Relaxed point defects in CuLi3Nb4La8O24 (P-1)

Each is one defect in a periodic cell, named by the atoms that it adds and removes. Nearby atoms may have rearranged, and its site needn't be the most stable one. Unless it was free, the lattice is the bulk crystal's, which may come from another functional.

Li in place of one Nb atom (Cu2La16Li7Nb7O48, charge -4), loosely relaxed in r2SCAN:
80
Lattice="-7.8254 8.0908 0.0028 -0.3321 -8.0443 -7.9454 -8.0769 -0.0352 7.9445" pbc="T T T"
La -1.951 -5.861 -5.971
La -5.926 -1.787 -5.961
O -3.981 -4.603 -5.882
O -7.955 -0.523 -5.892
O -6.141 -3.606 -4.383
O -3.744 -2.118 -4.45
O -7.644 1.936 -4.396
O -10.055 0.506 -4.306
Nb -4.225 -4.02 -3.975
Nb -8.138 0.027 -3.972
Li -12.154 -0.001 -3.927
O -2.309 -4.433 -3.564
O -8.628 -1.884 -3.55
O -6.219 -0.452 -3.641
O -4.706 -5.921 -3.497
La -10.576 -2.454 -2.157
O -4.468 -3.437 -2.067
O -8.316 0.574 -2.052
La -6.117 1.847 -2.082
La -2.277 -2.28 -1.968
La -6.497 -2.176 -1.978
La -10.345 1.836 -1.982
La -6.543 -6.376 -1.932
O -7.715 -4.296 -1.924
O -3.478 -0.271 -1.912
O -11.607 -0.25 -1.908
O -7.494 3.799 -1.93
O -14.076 -0.442 -0.479
O -5.955 -0.358 -0.548
O -10.169 -4.56 -0.385
O -8.712 -2.132 -0.431
O -12.495 1.944 -0.432
O -4.394 1.937 -0.384
O -9.911 3.639 -0.425
O -8.344 5.968 -0.37
Cu -0.062 -0.044 -0.063
Nb -8.264 -4.037 0
Li -4.209 -4.006 0.015
Nb -12.175 0.009 -0.001
Nb -4.057 0.003 -0.001
Nb -7.972 4.045 0.002
Li -3.907 4.011 -0.019
Cu -8.052 0.047 0.062
O -7.813 -5.942 0.428
O -6.356 -3.513 0.382
O -11.857 -1.927 0.431
O -3.723 -1.932 0.382
O -7.597 2.125 0.375
O -6.032 4.457 0.425
O -2.16 0.364 0.546
O -10.274 0.457 0.48
O -8.812 -3.776 1.923
La -9.985 -1.697 1.93
O -12.743 0.267 1.907
O -4.639 0.275 1.91
O -11.823 3.681 1.935
O -8.449 4.296 1.932
La -5.838 2.286 1.968
O -7.772 -0.612 2.074
La -9.995 2.393 2.114
La -9.824 6.25 2.082
La -5.672 -2.003 2.173
La -13.776 2.473 2.151
O -10.007 0.404 3.505
O -7.54 1.881 3.566
O -11.485 6.14 3.626
O -14.066 4.472 3.661
Li -8.195 -3.98 3.938
Li -12.194 0.017 3.926
Nb -8.096 -0.015 3.971
Li -7.998 3.95 4.006
Li -12.01 4.025 3.974
O -12.531 1.922 4.318
O -9.954 3.586 4.286
O -8.652 -1.911 4.379
O -6.186 -0.434 4.437
La -10.518 1.968 5.774
La -14.024 5.668 5.83
O -8.419 0.58 5.871
O -12.197 4.381 6.01

La in place of one O atom (Cu2La17Li6Nb8O47, charge +1), loosely relaxed in r2SCAN:
80
Lattice="-7.8254 8.0908 0.0028 -0.3321 -8.0443 -7.9454 -8.0769 -0.0352 7.9445" pbc="T T T"
La -5.864 -1.666 -6.097
La -2.02 -5.793 -5.977
O -3.963 -4.344 -5.933
O -7.889 -0.441 -5.881
O -10.123 0.478 -4.454
O -6.215 -3.565 -4.415
O -7.754 2.006 -4.445
O -4.003 -1.976 -4.246
Nb -4.322 -3.927 -3.978
Nb -8.213 0.101 -3.977
Li -4.162 0.073 -3.995
Li -7.97 3.999 -3.911
O -2.312 -4.167 -3.778
O -4.728 -5.884 -3.685
O -8.672 -1.823 -3.573
O -6.314 -0.246 -3.49
O -7.719 -4.432 -2.052
La -10.534 -2.48 -2.15
La -6.468 -2.232 -2.142
O -8.483 0.773 -2.073
La -10.571 2.083 -2.119
La -6.439 -6.46 -1.955
O -4.412 -3.61 -2.041
O -11.36 -0.264 -1.955
La -6.241 1.844 -2.039
La -2.341 -2.248 -1.864
O -3.593 -0.237 -1.87
O -7.541 3.795 -1.874
O -8.429 -2.235 -0.725
O -10.191 -4.526 -0.49
O -12.549 2.013 -0.475
O -5.931 -0.724 -0.407
O -13.919 -0.469 -0.4
O -9.955 3.703 -0.403
O -4.518 1.913 -0.319
O -8.345 5.993 -0.3
La -9.451 -0.288 -0.153
Nb -8.236 -4.147 -0.15
Li -4.291 -4.132 -0.023
Li -12.252 -4.005 -0.002
Nb -4.045 0.015 0.063
Nb -11.877 0.09 0.063
Nb -8.049 4.062 0.053
O -7.91 -6.062 0.259
O -6.33 -3.727 0.361
O -11.409 -1.936 0.41
O -3.657 -1.933 0.434
O -6.09 4.43 0.43
Cu -7.011 0.416 0.539
O -2.183 0.431 0.471
O -7.839 2.084 0.531
O -8.709 -3.851 1.794
La -5.864 -2.016 1.943
O -4.748 0.227 1.922
La -13.998 2.193 1.89
O -8.027 -0.716 2.011
O -12.711 0.319 2.011
La -5.763 2.446 2.011
O -8.53 4.3 1.985
La -9.732 6.339 2.031
O -11.925 3.56 2.051
La -9.911 2.295 2.151
La -10.127 -2.113 2.432
O -7.631 1.834 3.47
O -11.591 5.888 3.584
O -10.029 0.406 3.669
O -14.053 4.398 3.666
Li -7.882 3.986 3.92
Li -11.869 7.997 3.933
Nb -8.093 -0.031 3.953
Nb -12.178 3.968 3.983
O -6.187 -0.477 4.349
O -10.184 3.543 4.315
O -12.516 2.063 4.387
O -8.606 -1.949 4.467
O -8.334 0.429 5.888
La -10.313 1.733 5.91
O -12.346 4.466 5.924
La -14.29 5.873 5.994
Cu -15.864 8.023 7.941

La in place of one O atom (Cu2La17Li6Nb8O47, charge +3), loosely relaxed in r2SCAN:
80
Lattice="-7.8254 8.0908 0.0028 -0.3321 -8.0443 -7.9454 -8.0769 -0.0352 7.9445" pbc="T T T"
O -4.112 -4.715 -5.853
O -7.993 -0.542 -5.908
La -2.093 -6.099 -5.848
La -5.904 -1.8 -5.82
O -6.127 -3.667 -4.255
O -3.725 -2.216 -4.335
O -7.7 1.804 -4.311
O -10.087 0.239 -4.169
Nb -8.15 -0.122 -3.982
Li -8.187 -4.077 -3.95
Nb -4.248 -4.122 -3.92
Li -3.89 -0.208 -3.925
Li -8.154 3.766 -3.931
O -2.31 -4.594 -3.625
O -8.495 -2.054 -3.603
O -4.72 -6.051 -3.495
O -6.204 -0.497 -3.533
La -10.259 -2.035 -2.072
O -4.387 -3.679 -1.987
La -2.329 -2.405 -1.963
O -8.405 0.309 -1.959
La -10.323 1.789 -1.966
O -7.494 3.615 -1.977
La -6.454 -6.529 -1.867
O -7.743 -4.484 -1.912
La -6.415 -2.351 -1.945
O -3.306 -0.252 -1.948
La -6.229 1.418 -1.935
O -11.676 -0.197 -1.694
O -10.221 -4.139 -0.783
Li -12.975 -1.734 -0.81
O -5.782 -0.669 -0.402
O -8.429 5.803 -0.406
O -8.539 -2.158 -0.316
O -14.004 -0.281 -0.333
O -12.469 2.043 -0.223
O -9.612 3.281 -0.207
La -4.103 3.686 -0.214
Nb -8.352 -4.131 -0.053
Nb -3.805 -0.079 -0.058
Li -4.357 -4.092 -0.011
Cu -8.253 -0.135 -0.013
O -2.869 1.63 -0.013
Nb -7.738 3.956 -0.013
O -6.006 5.081 0.049
Cu -7.96 7.874 0.041
O -6.402 2.451 0.244
O -8.165 -6.099 0.326
O -3.675 -2.169 0.344
Nb -12.124 0.227 0.301
O -6.412 -3.774 0.435
O -11.904 -1.887 0.624
O -10.208 0.391 0.592
La -5.736 -1.867 1.843
O -8.928 -4.034 1.87
O -7.733 -0.313 1.931
O -4.265 0.214 1.884
O -8.148 4.063 1.912
La -9.73 6.018 1.932
La -10.003 -1.929 1.99
La -14.133 2.388 1.996
O -12.752 0.372 2.145
La -9.851 2.281 2.068
O -11.907 3.38 2.207
La -5.862 1.825 2.441
O -11.544 5.943 3.433
O -10.055 0.346 3.56
O -13.963 4.375 3.592
Nb -8.151 -0.092 3.85
O -7.824 1.872 3.794
Li -11.794 7.897 3.986
O -6.149 -0.412 4.114
Nb -12.02 4.097 4.062
O -8.661 -2.037 4.155
O -10.075 3.699 4.196
O -12.308 2.491 5.245
La -14.611 5.807 5.645
La -9.905 1.822 5.773
O -12.273 5.122 5.813
O -8.175 0.086 5.876

La in place of one O atom (Cu2La17Li6Nb8O47, charge +5), loosely relaxed in r2SCAN:
80
Lattice="-7.8254 8.0908 0.0028 -0.3321 -8.0443 -7.9454 -8.0769 -0.0352 7.9445" pbc="T T T"
La -2.047 -6.022 -5.865
O -4.149 -4.727 -5.86
O -8.143 -0.575 -5.942
La -5.878 -1.742 -5.82
O -3.735 -2.195 -4.389
O -7.705 1.811 -4.361
O -6.143 -3.568 -4.237
O -10.144 0.354 -4.201
Li -0.336 -4.208 -4.029
Nb -8.242 -0.116 -4.012
Li -8.201 -4.152 -3.877
Nb -4.271 -4.097 -3.938
Li -3.841 -0.238 -3.912
O -2.328 -4.559 -3.677
O -8.614 -2.045 -3.641
O -6.285 -0.478 -3.623
O -4.793 -6.004 -3.519
La -6.353 1.642 -2.198
O -4.361 -3.615 -1.996
La -2.243 -2.444 -1.997
La -6.429 -2.323 -2.039
La -10.288 -2.002 -1.963
O -8.447 0.319 -2.006
La -10.341 1.836 -1.986
O -7.651 3.691 -1.996
La -6.457 -6.516 -1.871
O -7.688 -4.41 -1.903
O -3.282 -0.331 -1.94
O -11.706 -0.143 -1.743
O -10.196 -4.209 -0.685
Li -13.054 -1.827 -0.717
O -5.808 -0.349 -0.636
O -8.502 -2.132 -0.32
O -14 -0.311 -0.306
O -8.462 5.751 -0.267
O -12.462 2.049 -0.219
O -9.64 3.267 -0.156
La -4.1 3.651 -0.193
Nb -4.001 -0.204 -0.112
Nb -8.295 -4.098 -0.049
Li -4.372 -4.103 -0.039
Cu -8.181 -0.1 -0.026
O -2.943 1.448 0.026
Nb -7.747 3.913 0.009
O -6.35 2.433 0.096
O -6.001 5.039 0.072
Cu -7.684 7.836 0.054
Nb -12.096 0.211 0.249
O -8.084 -6.067 0.298
O -3.51 -2.005 0.321
O -6.347 -3.69 0.45
O -11.858 -1.892 0.575
O -10.177 0.346 0.55
O -4.484 0.104 1.814
O -8.84 -4 1.883
O -8.075 3.861 1.949
La -9.993 -1.909 1.987
La -5.83 -1.919 2.042
O -7.69 -0.228 1.951
La -14.071 2.39 1.954
O -12.677 0.398 2.115
La -9.916 2.199 2.063
La -9.63 5.821 2.09
O -11.878 3.459 2.223
La -5.936 1.85 2.39
O -11.542 5.929 3.462
O -10.041 0.309 3.587
O -13.941 4.297 3.68
Nb -8.14 -0.101 3.883
O -7.775 1.841 3.94
Li -11.811 7.906 4.038
O -8.594 -2.07 4.107
Nb -11.971 4.086 4.119
O -6.15 -0.481 4.166
O -10.047 3.676 4.205
O -12.249 2.475 5.325
La -14.596 5.804 5.688
La -9.906 1.757 5.842
O -8.211 -0.013 5.931
O -12.252 5.103 5.856

La in place of one O atom (Cu2La17Li6Nb8O47, charge +4, atomic moments summing to 0.7 μB), loosely relaxed in r2SCAN:
80
Lattice="-7.8254 8.0908 0.0028 -0.3321 -8.0443 -7.9454 -8.0769 -0.0352 7.9445" pbc="T T T"
La -2.091 -6.08 -5.876
O -4.134 -4.722 -5.857
O -8.021 -0.537 -5.921
La -5.884 -1.79 -5.821
O -3.725 -2.218 -4.35
O -7.686 1.808 -4.298
O -6.135 -3.626 -4.236
O -10.1 0.266 -4.203
Nb -8.174 -0.125 -3.995
Li -8.166 3.802 -3.967
Li -8.183 -4.094 -3.927
Nb -4.265 -4.124 -3.929
Li -3.883 -0.229 -3.907
O -2.322 -4.597 -3.648
O -8.535 -2.052 -3.633
O -6.228 -0.491 -3.553
O -4.751 -6.047 -3.513
La -6.311 1.537 -2.062
O -4.383 -3.671 -1.991
La -2.282 -2.467 -1.996
La -6.405 -2.331 -1.969
La -10.255 -2.035 -2.039
O -8.427 0.303 -1.978
La -10.339 1.797 -1.977
O -7.569 3.665 -1.99
La -6.457 -6.509 -1.876
O -7.713 -4.436 -1.905
O -3.262 -0.318 -1.925
O -11.68 -0.195 -1.699
Li -12.957 -1.714 -0.832
O -10.208 -4.171 -0.741
O -5.778 -0.533 -0.437
O -8.526 -2.142 -0.313
O -14.005 -0.281 -0.328
O -8.458 5.792 -0.34
O -12.467 2.044 -0.225
O -9.608 3.258 -0.187
La -4.108 3.702 -0.207
Nb -3.865 -0.182 -0.062
Nb -8.328 -4.113 -0.048
Li -4.366 -4.1 -0.016
Cu -8.246 -0.116 -0.016
O -2.962 1.567 -0.006
Nb -7.742 3.955 0.002
O -6.014 5.084 0.047
Cu -7.769 7.852 0.041
O -6.371 2.454 0.165
O -8.138 -6.082 0.316
O -3.602 -2.139 0.311
Nb -12.115 0.23 0.298
O -6.384 -3.737 0.45
O -11.898 -1.888 0.606
O -10.201 0.379 0.591
O -8.898 -4.027 1.879
La -5.794 -1.876 1.933
O -7.73 -0.275 1.945
O -4.372 0.159 1.875
O -8.111 4.006 1.927
La -10.006 -1.923 1.989
La -14.118 2.391 1.989
La -9.689 5.979 1.988
O -12.735 0.375 2.143
La -9.865 2.258 2.079
O -11.898 3.391 2.211
La -5.897 1.827 2.411
O -11.546 5.934 3.43
O -10.054 0.338 3.581
O -13.955 4.356 3.616
O -7.802 1.864 3.847
Nb -8.154 -0.09 3.874
Li -11.801 7.901 3.976
O -8.641 -2.045 4.136
O -6.159 -0.447 4.132
Nb -11.998 4.091 4.073
O -10.066 3.69 4.213
O -12.298 2.473 5.263
La -14.605 5.808 5.661
La -9.92 1.791 5.808
O -12.259 5.118 5.816
O -8.187 0.058 5.905

La in place of one Li atom (Cu2La17Li5Nb8O48, charge +2), loosely relaxed in r2SCAN:
80
Lattice="-7.8254 8.0908 0.0028 -0.3321 -8.0443 -7.9454 -8.0769 -0.0352 7.9445" pbc="T T T"
La -6.085 -1.948 -6.101
La -2.056 -5.828 -5.869
O -4.057 -4.561 -5.896
O -7.92 -0.516 -5.798
O -3.685 -2.181 -4.55
O -6.174 -3.567 -4.309
O -10.101 0.44 -4.268
O -7.67 1.932 -4.334
Nb -4.274 -4.04 -3.965
La -4.08 0.023 -3.972
Nb -8.199 0.052 -3.912
O -4.717 -5.934 -3.569
O -2.331 -4.451 -3.585
O -8.639 -1.886 -3.488
O -6.288 -0.383 -3.395
O -4.44 -3.42 -2.078
La -6.514 -6.338 -2.004
La -6.539 -2.256 -1.963
La -10.449 -2.198 -1.978
O -8.443 0.559 -1.96
La -10.423 1.864 -1.962
O -7.576 3.881 -1.953
O -7.902 -4.365 -1.946
La -2.18 -2.431 -1.942
O -11.73 -0.219 -1.934
O -3.187 -0.263 -1.833
La -6.32 1.849 -1.846
O -14.158 -0.432 -0.544
O -5.862 -0.429 -0.496
O -8.647 -2.139 -0.372
O -4.361 1.907 -0.403
O -12.562 1.962 -0.419
O -10.257 -4.4 -0.279
O -9.895 3.639 -0.349
O -8.288 6.026 -0.313
Nb -8.285 -4.084 -0.015
Li -4.205 -4.04 -0.002
Nb -12.252 0.01 -0.016
Cu -8.114 0.006 -0.003
Nb -3.982 0.001 0.012
Li -3.914 4.042 -0.004
Nb -7.951 4.095 0.012
O -7.946 -6.014 0.313
O -6.341 -3.63 0.344
O -5.979 4.407 0.275
O -3.672 -1.952 0.412
O -11.874 -1.898 0.392
O -7.59 2.15 0.369
O -10.373 0.438 0.495
O -2.077 0.443 0.542
La -9.918 -1.837 1.836
O -13.045 0.274 1.83
O -8.661 -3.869 1.948
O -4.505 0.23 1.929
La -14.052 2.44 1.948
O -8.338 4.373 1.942
La -5.812 -1.853 1.955
O -7.794 -0.546 1.957
La -5.788 2.209 1.979
La -9.703 2.266 1.961
La -9.724 6.349 1.996
O -11.797 3.438 2.069
O -9.949 0.396 3.396
O -7.598 1.897 3.486
O -13.908 4.469 3.58
O -11.519 5.945 3.567
Nb -8.037 -0.041 3.909
Li -8.245 -4.056 3.968
Li -4.039 -0.019 3.969
Li -7.951 4.027 3.97
Nb -11.966 4.051 3.959
O -8.571 -1.92 4.329
O -6.135 -0.43 4.263
O -10.066 3.576 4.305
O -12.567 2.192 4.528
O -8.313 0.524 5.796
O -12.181 4.567 5.89
La -14.182 5.839 5.866
La -10.144 1.957 6.095
Cu -8.075 -0.035 7.944

La in place of one Nb atom (Cu2La17Li6Nb7O48, charge -2), loosely relaxed in r2SCAN:
80
Lattice="-7.8254 8.0908 0.0028 -0.3321 -8.0443 -7.9454 -8.0769 -0.0352 7.9445" pbc="T T T"
O -7.863 -0.708 -6.182
La -5.888 -1.854 -5.969
La -2.006 -5.812 -5.928
O -4.022 -4.491 -5.911
O -10.313 0.575 -4.459
O -7.599 2.216 -4.52
O -3.701 -2.111 -4.371
O -6.152 -3.597 -4.333
Li -4.314 -8.021 -4.021
Nb -4.234 -4.014 -3.972
La -8.132 0.021 -3.992
Li -8.312 -3.992 -3.936
Li -4.139 -0.015 -3.93
O -4.77 -5.912 -3.58
O -2.309 -4.425 -3.617
O -8.681 -2.161 -3.442
O -5.959 -0.466 -3.419
La -6.494 -6.336 -1.967
O -4.437 -3.533 -2.036
La -10.408 -2.297 -1.983
La -2.319 -2.287 -2.009
La -6.458 -2.216 -2.004
La -6.202 1.724 -1.969
La -10.386 1.881 -2.008
O -7.749 -4.359 -1.908
O -11.578 -0.233 -1.908
O -3.465 -0.224 -1.905
O -7.44 3.762 -1.927
O -8.411 0.734 -1.789
O -14.046 -0.406 -0.567
O -8.364 5.927 -0.491
O -10.208 -4.466 -0.417
O -8.633 -2.116 -0.394
O -5.94 -0.459 -0.426
O -4.42 1.944 -0.377
O -12.506 1.952 -0.399
O -9.907 3.598 -0.397
Nb -8.265 -4.035 -0.003
Nb -12.178 0.013 -0.002
Nb -4.047 0.006 0.004
Li -12.012 4.048 0.004
Nb -7.972 4.032 -0.013
Li -3.927 4.047 -0.012
Cu -8.109 0.058 0.076
O -7.893 -5.953 0.384
O -6.32 -3.603 0.411
O -11.851 -1.933 0.399
O -3.681 -1.94 0.376
O -6.034 4.485 0.378
O -2.163 0.449 0.459
O -7.576 2.145 0.481
O -10.309 0.41 0.568
O -8.783 -3.714 1.902
O -12.794 0.247 1.904
O -4.639 0.235 1.914
O -8.493 4.314 1.913
La -5.866 -1.849 1.988
La -10.038 -1.737 1.967
O -7.861 -0.539 2.039
La -9.773 2.236 2.025
La -13.938 2.332 1.976
La -5.801 2.294 2.003
O -11.771 3.554 2.036
La -9.725 6.334 1.968
O -10.019 0.399 3.595
O -7.622 1.9 3.555
O -13.916 4.515 3.617
O -11.514 5.943 3.566
Li -16.037 4.008 3.933
Nb -8.098 -0.019 3.97
Nb -12.008 4.034 3.969
O -6.178 -0.428 4.347
O -10.097 3.548 4.319
O -8.572 -1.935 4.391
O -12.491 2.123 4.375
O -8.339 0.507 5.904
La -10.331 1.825 5.948
O -12.234 4.513 5.902
La -14.239 5.819 5.908
Cu -8.09 -0.097 7.849

Cu in place of one O atom (Cu3La16Li6Nb8O47, charge +1), loosely relaxed in r2SCAN:
80
Lattice="-7.8254 8.0908 0.0028 -0.3321 -8.0443 -7.9454 -8.0769 -0.0352 7.9445" pbc="T T T"
La -2.044 -5.817 -5.959
O -3.979 -4.415 -5.906
La -5.934 -1.78 -5.94
O -7.91 -0.482 -5.895
O -6.182 -3.572 -4.352
O -3.836 -2.019 -4.354
O -10.103 0.451 -4.393
O -7.704 1.953 -4.399
Nb -4.251 -3.924 -3.962
Nb -8.192 0.05 -3.971
Li -8.005 4.041 -3.958
O -4.719 -5.883 -3.618
O -2.317 -4.328 -3.643
O -8.661 -1.883 -3.575
O -6.263 -0.353 -3.579
La -10.476 1.946 -2.096
La -6.515 -6.295 -2.016
O -7.788 -4.296 -1.968
O -4.476 -3.516 -2.035
La -10.488 -2.336 -2.046
La -6.502 -2.177 -2.015
O -11.701 -0.263 -1.996
O -8.467 0.56 -2.045
La -6.237 1.749 -1.964
La -2.326 -2.263 -1.923
O -3.541 -0.22 -1.91
O -7.469 3.79 -1.918
O -8.662 -2.12 -0.457
O -14.119 -0.404 -0.472
O -10.214 -4.486 -0.405
O -5.983 -0.422 -0.449
O -12.444 1.916 -0.435
O -9.902 3.616 -0.412
Cu -9.506 -0.101 -0.319
O -4.447 1.946 -0.338
O -8.359 5.985 -0.346
Nb -12.22 -0.038 -0.07
Li -12.344 -4.002 -0.001
Nb -8.28 -4.043 -0.024
Nb -4.052 0.023 0.025
Cu -0.039 0.008 -0.01
Li -12.034 4.011 -0.016
Nb -7.979 4.072 -0.001
O -7.882 -5.98 0.318
O -6.344 -3.644 0.382
O -11.865 -1.949 0.356
O -3.699 -1.93 0.383
O -2.147 0.445 0.424
O -7.547 2.151 0.38
O -6.055 4.528 0.417
Cu -7.481 0.285 0.722
O -8.762 -3.846 1.909
O -4.589 0.243 1.937
O -12.602 0.283 1.86
La -13.978 2.252 1.949
O -8.506 4.279 1.937
La -5.758 -1.973 2.008
La -10.091 -1.878 2.029
La -9.813 2.217 1.987
La -5.744 2.369 2.007
O -11.841 3.499 2.028
La -9.738 6.313 2
O -7.836 -0.884 2.141
O -9.992 0.345 3.48
O -7.617 1.849 3.479
O -13.958 4.387 3.623
O -11.543 5.884 3.568
Li -7.964 4.021 3.944
Nb -8.098 -0.058 3.982
Li -12.157 -0.003 3.969
Li -4.081 -0.03 3.951
Nb -12.042 3.939 3.976
O -10.102 3.541 4.289
O -6.171 -0.421 4.382
O -12.498 2.048 4.379
O -8.583 -1.942 4.503
O -8.357 0.531 5.867
O -12.25 4.457 5.895
La -14.23 5.82 5.91
La -10.334 1.826 5.961

Cu in place of one O atom (Cu3La16Li6Nb8O47, charge +3), loosely relaxed in r2SCAN:
80
Lattice="-7.8254 8.0908 0.0028 -0.3321 -8.0443 -7.9454 -8.0769 -0.0352 7.9445" pbc="T T T"
La -2.118 -5.866 -5.969
O -3.998 -4.375 -5.903
La -5.944 -1.838 -5.896
O -7.884 -0.498 -5.905
O -7.714 1.95 -4.502
O -10.106 0.404 -4.419
O -6.184 -3.6 -4.292
O -3.871 -2.033 -4.306
Nb -4.243 -3.96 -3.953
Li -8.222 -3.904 -3.975
Li -4.101 0.028 -3.988
Nb -8.167 0.065 -4.023
Li -8.041 3.941 -3.992
O -2.297 -4.297 -3.694
O -4.665 -5.933 -3.609
O -6.267 -0.351 -3.557
O -8.645 -1.827 -3.467
La -6.563 -6.244 -2.084
O -8.394 0.898 -2.135
O -7.822 -4.229 -1.976
O -4.418 -3.59 -2.009
La -10.492 -2.521 -2.001
La -6.406 -2.184 -1.985
La -6.201 1.817 -1.98
La -10.432 2.088 -2.035
La -2.337 -2.213 -1.912
O -3.63 -0.227 -1.915
O -7.547 3.791 -1.894
O -11.021 -0.205 -1.551
Cu -8.834 -0.469 -0.989
O -14.076 -0.41 -0.653
O -12.413 1.871 -0.457
O -10.215 -4.556 -0.422
O -6.036 -0.415 -0.363
O -8.317 6.01 -0.378
O -8.762 -2.172 -0.297
O -4.45 1.955 -0.309
O -9.922 3.657 -0.29
Nb -12.331 -0.078 -0.092
Nb -8.267 -4.109 -0.023
Nb -4.105 0.02 0.03
Cu -0.154 0.033 -0.011
Li -4.014 4.039 -0.002
Li -12.024 4.067 0.032
Nb -7.979 4.115 0.034
O -7.824 -6.026 0.217
O -6.348 -3.65 0.366
O -11.816 -1.926 0.412
O -3.742 -1.93 0.392
O -2.168 0.395 0.408
O -7.627 2.171 0.432
O -6.049 4.48 0.451
Cu -7.67 0.364 0.815
O -12.598 0.267 1.818
O -8.748 -3.957 1.904
O -4.585 0.259 1.948
La -13.976 2.257 1.939
La -5.808 -1.942 1.997
La -5.754 2.37 2.003
O -11.871 3.563 2.034
O -8.463 4.364 1.992
La -9.796 6.338 2.039
La -10.076 -2.048 2.115
O -7.944 -0.919 2.106
La -9.798 2.376 2.124
O -10.017 0.405 3.476
O -7.613 1.876 3.516
O -14.02 4.389 3.625
O -11.587 5.905 3.644
Li -4.053 0.071 3.804
Nb -8.136 -0.032 3.947
Nb -12.117 3.962 3.975
O -6.2 -0.44 4.304
O -12.519 2.05 4.332
O -10.145 3.547 4.297
O -8.647 -1.933 4.46
O -8.366 0.491 5.846
La -14.357 5.791 5.817
La -10.368 1.766 5.934
O -12.337 4.424 5.908

Cu in place of one O atom (Cu3La16Li6Nb8O47, charge -1), loosely relaxed in r2SCAN:
80
Lattice="-7.8254 8.0908 0.0028 -0.3321 -8.0443 -7.9454 -8.0769 -0.0352 7.9445" pbc="T T T"
Cu -0.366 -8.018 -7.902
La -5.882 -1.738 -6.041
La -2.021 -5.804 -5.927
O -3.965 -4.409 -5.899
O -7.925 -0.499 -5.871
O -6.188 -3.526 -4.368
O -3.839 -1.991 -4.371
O -10.12 0.464 -4.374
O -7.71 1.958 -4.423
Nb -4.274 -3.902 -3.96
Nb -8.197 0.056 -3.952
Li -7.994 4.067 -3.942
O -4.746 -5.848 -3.619
O -2.329 -4.3 -3.625
O -8.697 -1.873 -3.543
O -6.278 -0.326 -3.54
La -10.54 1.957 -2.072
O -7.757 -4.356 -1.971
O -4.469 -3.467 -2.032
La -10.541 -2.265 -1.99
La -6.537 -2.193 -2.025
O -11.757 -0.205 -1.984
O -8.487 0.612 -2.041
La -6.25 1.758 -1.969
La -6.492 -6.404 -1.944
La -2.315 -2.265 -1.916
O -3.506 -0.222 -1.89
O -7.49 3.792 -1.93
O -8.621 -2.119 -0.525
O -5.969 -0.425 -0.47
O -10.223 -4.458 -0.418
O -14.122 -0.42 -0.423
O -12.581 2.04 -0.419
O -9.928 3.586 -0.38
Cu -9.515 -0.072 -0.275
O -4.443 1.948 -0.348
O -8.365 6 -0.325
Li -4.26 -4.09 -0.032
Li -12.347 -3.972 0.017
Nb -8.286 -4.037 -0.043
Nb -12.106 0.031 0.002
Nb -4.051 0.027 0.035
Nb -7.993 4.061 -0.002
O -7.895 -5.994 0.317
O -6.357 -3.614 0.414
O -11.944 -2.009 0.4
O -3.692 -1.917 0.417
O -7.52 2.127 0.356
O -2.157 0.466 0.461
O -6.05 4.488 0.453
Cu -7.458 0.266 0.716
O -8.768 -3.851 1.913
O -4.629 0.262 1.938
O -12.524 0.384 1.909
La -13.962 2.304 1.918
La -5.756 -1.965 2.04
La -10.128 -1.908 1.998
La -9.814 2.239 1.958
La -5.763 2.41 2.006
O -11.825 3.551 2.04
O -8.497 4.278 1.962
La -9.717 6.296 2.023
O -7.854 -0.898 2.127
O -7.633 1.824 3.445
O -10.006 0.355 3.486
O -13.955 4.372 3.618
O -11.545 5.914 3.6
Li -12.107 0.024 3.941
Nb -8.124 -0.067 3.972
Li -4.086 -0.043 3.962
Nb -12.031 3.951 3.996
Li -7.999 4.002 3.971
O -10.089 3.554 4.302
O -6.191 -0.454 4.381
O -12.465 2.06 4.427
O -8.602 -1.955 4.493
O -8.391 0.502 5.86
O -12.265 4.476 5.917
La -10.332 1.834 5.965
La -14.232 5.851 6.001

Cu in place of one O atom (Cu3La16Li6Nb8O47, charge -3), loosely relaxed in r2SCAN:
80
Lattice="-7.8254 8.0908 0.0028 -0.3321 -8.0443 -7.9454 -8.0769 -0.0352 7.9445" pbc="T T T"
La -5.897 -1.694 -6.046
La -1.997 -5.811 -5.912
O -3.941 -4.421 -5.906
O -7.922 -0.463 -5.857
O -6.189 -3.512 -4.388
O -3.829 -1.987 -4.385
O -7.694 1.976 -4.388
O -10.133 0.492 -4.333
Nb -4.274 -3.883 -3.968
Nb -8.197 0.054 -3.92
Li -7.973 4.063 -3.927
O -4.773 -5.834 -3.62
O -2.334 -4.32 -3.607
O -8.701 -1.898 -3.534
O -6.269 -0.346 -3.498
O -11.979 -0.236 -2.056
La -10.584 1.888 -2.093
O -7.745 -4.393 -1.98
O -4.483 -3.469 -2.029
La -10.569 -2.173 -2.016
La -6.56 -2.22 -2.007
O -8.514 0.576 -2.005
La -6.279 1.747 -1.978
La -6.472 -6.468 -1.93
La -2.305 -2.328 -1.887
O -3.474 -0.243 -1.891
O -7.471 3.804 -1.946
O -8.641 -2.127 -0.524
O -10.23 -4.487 -0.398
O -5.962 -0.466 -0.422
O -14.153 -0.431 -0.387
O -4.428 1.936 -0.375
O -12.54 2.017 -0.387
O -9.925 3.576 -0.427
Cu -9.558 -0.046 -0.262
O -8.362 6.024 -0.314
Nb -8.296 -4.05 -0.064
Li -4.261 -4.108 -0.033
Li -12.328 -3.95 0.023
Nb -12.058 0.02 0.017
Nb -4.047 0.017 0.023
Cu -0.032 0.025 0.002
Nb -7.973 4.059 -0.001
O -7.885 -6.008 0.334
O -7.435 2.13 0.317
O -6.348 -3.605 0.386
O -11.907 -1.988 0.4
O -3.656 -1.931 0.415
O -6.002 4.52 0.44
O -2.148 0.457 0.496
Cu -7.527 0.291 0.746
O -8.744 -3.86 1.918
O -4.618 0.267 1.939
O -12.634 0.387 1.946
La -13.967 2.308 1.942
La -9.792 2.272 1.933
La -5.742 -1.969 2.01
La -10.085 -1.903 2.005
La -5.745 2.426 1.998
O -11.829 3.563 2.03
O -8.47 4.307 1.957
La -9.681 6.342 2.033
O -7.814 -0.919 2.138
O -10.018 0.366 3.438
O -7.636 1.819 3.401
O -13.945 4.402 3.624
O -11.532 5.928 3.574
Li -12.099 0.024 3.906
Nb -8.145 -0.065 3.967
Li -4.162 -0.057 3.958
Nb -12.011 3.969 3.994
Li -8.006 4 3.973
O -10.07 3.517 4.256
O -6.211 -0.443 4.386
O -12.466 2.073 4.445
O -8.634 -1.944 4.488
O -8.406 0.542 5.849
O -12.236 4.489 5.928
La -10.358 1.851 5.963
La -14.203 5.854 6.024
